Relaxed surfaces of ScGaO3 (R-3)

Miller indices refer to the conventional cell with roughly a = 5.1 Å, c = 13.9 Å. A slab's termination, or an adsorbate's site, needn't be the most stable one. Unless it was free, the lattice is the bulk crystal's, which may come from another functional.

A (0001) slab (6 Ga, 18 O and 6 Sc atoms), relaxed in r2SCAN:
30
Lattice="5.1565 0 0 -2.5782 4.4656 0 0 0 28.2418" pbc="T T F"
Ga 0 0 8.229
O 3.4 0.106 8.327
O 0.97 1.469 8.327
O 3.365 2.891 8.327
Sc 0 2.977 9.196
Sc 2.578 1.489 9.709
O -0.737 1.57 10.692
O 1.586 3.043 10.692
O -0.85 4.318 10.692
Ga 0 0 11.594
Ga 0 2.977 12.066
O 0.704 1.387 12.936
O -1.729 3.163 12.936
O 1.025 4.381 12.936
Sc 2.578 1.489 13.734
Sc 0 0 14.508
O 1.875 0.101 15.306
O 4.132 1.573 15.306
O 1.729 2.792 15.306
Ga 0 2.977 16.176
Ga 2.578 1.489 16.647
O 0.85 1.636 17.549
O -1.586 2.912 17.549
O 0.737 4.384 17.549
Sc 0 0 18.533
Sc 0 2.977 19.046
O 1.608 0.02 19.915
O 4.335 1.383 19.915
O 1.791 3.063 19.915
Ga 2.578 1.489 20.012

A (10-17) slab (12 Ga, 36 O and 12 Sc atoms), relaxed in r2SCAN:
60
Lattice="5.1565 0 0 -2.5782 11.3977 0 0 0 26.7932" pbc="T T F"
O 1.547 3.855 7.571
O -0.754 5.311 7.995
Ga 0.013 6.807 8.552
Sc 0.11 3.432 8.693
Sc 2.553 5.001 8.681
O 1.784 6.91 8.671
O 0.772 1.45 9.083
O -0.844 8.219 9.239
O 3.315 3.186 9.682
O 1.9 9.72 9.862
Ga -2.493 11.356 10.023
Ga 2.402 1.609 10.084
O 1.014 4.559 10.243
Sc 2.647 7.716 10.396
O 3.472 5.807 10.744
Sc 0.106 9.299 10.669
O -0.743 11.17 10.668
O 4.068 0.935 11.119
O 0.821 7.41 11.403
Ga 2.61 4.106 11.455
Ga 0.049 5.624 11.586
O 1.844 2.27 11.779
O -1.527 8.736 12.066
O -0.841 3.881 12.374
Sc -0.043 2.026 12.526
O 0.859 9.884 12.64
Sc 2.56 0.303 12.676
O 1.561 5.015 12.816
O 0.661 0.098 13.337
Ga -0.029 8.195 13.339
O -0.661 6.367 13.456
Ga 2.607 9.667 13.454
O 3.596 1.45 13.978
Sc 2.596 6.162 14.117
O 1.719 7.979 14.153
Sc 0.043 4.439 14.268
O 0.841 2.585 14.419
O -1.052 9.127 14.727
O 3.313 4.196 15.014
Ga -0.049 0.841 15.207
Ga 2.546 2.36 15.338
O 1.758 10.453 15.391
O 1.089 5.53 15.675
O 1.685 0.658 16.049
O 3.321 6.693 16.126
Sc 2.472 8.564 16.124
Sc -0.069 10.147 16.397
O 4.143 1.906 16.55
Ga 2.754 4.856 16.709
Ga -0.085 6.507 16.771
O 0.678 8.143 16.931
O 1.842 3.279 17.111
O -1.735 9.643 17.554
O -0.772 5.015 17.71
Sc 2.603 1.464 18.113
Sc -0.11 3.033 18.1
O 0.795 10.953 18.122
Ga 2.565 11.055 18.242
O 0.754 1.154 18.799
O 3.61 2.61 19.223

A (01-12) slab (6 Ga, 18 O and 6 Sc atoms), relaxed in r2SCAN:
30
Lattice="5.1565 0 0 0 5.4951 0 0 0 24.7772" pbc="T T F"
O 0.758 3.513 7.548
O 1.687 0.843 7.608
Sc 2.432 4.474 7.829
Ga 0.13 1.77 8.053
O 4.144 0.265 8.488
O 3.614 2.858 8.584
Ga 2.613 1.379 9.335
Sc 5.11 4.204 9.424
O 0.864 2.138 9.816
O 1.871 4.873 9.804
O 3.316 1.189 11.149
O 4.301 3.969 11.305
Sc 5.15 1.987 11.609
Ga 2.571 4.792 11.61
O 1.029 0.411 12.398
O 1.549 3.321 12.379
Sc 2.585 1.746 13.168
Ga 0.007 4.436 13.167
O 3.433 5.259 13.472
O 4.419 2.543 13.628
O 1.714 1.594 14.961
O 0.708 4.355 14.974
Ga 5.121 2.353 15.442
Sc 2.624 5.023 15.354
O 4.121 0.874 16.193
O 3.591 3.467 16.29
Ga 2.448 1.962 16.724
Sc 0.146 4.753 16.949
O 1.82 0.219 17.229
O 0.891 2.889 17.169

A (01-15) slab (10 Ga, 30 O and 10 Sc atoms), relaxed in r2SCAN:
50
Lattice="5.1565 0 0 2.5782 8.7594 0 0 0 26.5336" pbc="T T F"
O 2.945 4.783 7.307
O 7.449 8.323 7.279
Sc 2.782 6.545 8.017
Ga 5.02 1.11 8.079
O 5.787 2.74 8.373
Sc 2.468 3.616 8.693
O 4.61 7.081 8.769
O 3.361 1.566 8.892
Ga 2.44 0.035 9.41
O 1.758 5.508 9.608
O 0.711 0.598 9.846
O 4.127 4.4 10.201
Ga 5.19 6.027 10.275
Sc 5.17 2.671 10.406
O 5.895 7.982 10.837
O 1.844 3.147 11.039
Ga 2.594 5.027 11.399
O 3.617 6.702 11.51
Sc 2.565 8.461 11.521
O 4.306 1.66 11.994
O 6.01 5.647 12.121
Ga 2.577 2.25 12.605
O 1.559 0.593 12.7
Sc 5.149 7.569 12.828
O 3.314 4.143 13.013
O 6.999 8.128 13.521
Sc 5.164 4.702 13.706
O 1.019 2.919 13.833
Ga 5.158 1.262 13.928
O 4.303 6.625 14.412
O 3.429 1.852 14.54
Sc 2.592 3.811 15.012
O 6.696 5.569 15.024
Ga 2.562 7.244 15.135
O 0.734 0.365 15.495
O 4.418 4.29 15.697
Sc 2.565 0.841 16.128
Ga 5.123 6.245 16.259
O 6.186 7.872 16.333
O 1.867 2.914 16.688
O 3.398 6.764 16.925
Ga 5.294 3.477 17.123
O 4.374 1.946 17.642
O 5.703 5.191 17.765
Sc 2.689 8.656 17.841
O 1.948 0.772 18.16
Ga 2.715 2.402 18.455
Sc 2.374 5.726 18.517
O 2.211 7.489 19.226
O 2.864 3.949 19.255
